Relaxed structures from a DFT study of the gas-phase abstraction Ir(EtCp)(chd) + H → Ir(cyclo[CH2CHCHCHCHCH])(EtCp) + H2; chd: 1,3-cyclohexadiene

They can include metastable forms and fragments. Learned potentials proposed many of the starting structures.

The reactants' complex (13 C, 18 H and 1 Ir atoms, doublet), relaxed in ωB97X-D3(BJ):
32
pbc="F F F"
Ir 0.442 0.33 -0.466
C -3.177 -0.163 -0.511
H -3.113 -0.621 -1.511
H -2.501 -0.725 0.152
H -4.211 -0.288 -0.152
C -2.788 1.314 -0.547
H -2.886 1.752 0.459
H -3.489 1.87 -1.195
C -1.386 1.566 -1.037
C -0.433 2.452 -0.447
H -0.602 3.042 0.454
C 0.761 2.444 -1.231
H 1.66 3.027 -1.037
C 0.569 1.533 -2.314
H 1.279 1.324 -3.113
C -0.757 0.974 -2.183
H -1.224 0.278 -2.877
C 0.204 -0.907 2.112
H -0.659 -0.636 2.73
C 1.018 0.19 1.553
H 0.973 1.158 2.061
C 2.136 -0.149 0.725
H 2.917 0.614 0.619
C 2.681 -1.566 0.786
H 3.276 -1.787 -0.114
H 3.382 -1.601 1.642
C 1.609 -2.646 0.979
H 2.068 -3.563 1.387
H 1.184 -2.932 0.001
C 0.473 -2.204 1.864
H -0.184 -2.977 2.276
H 0.778 -1.103 -1.066
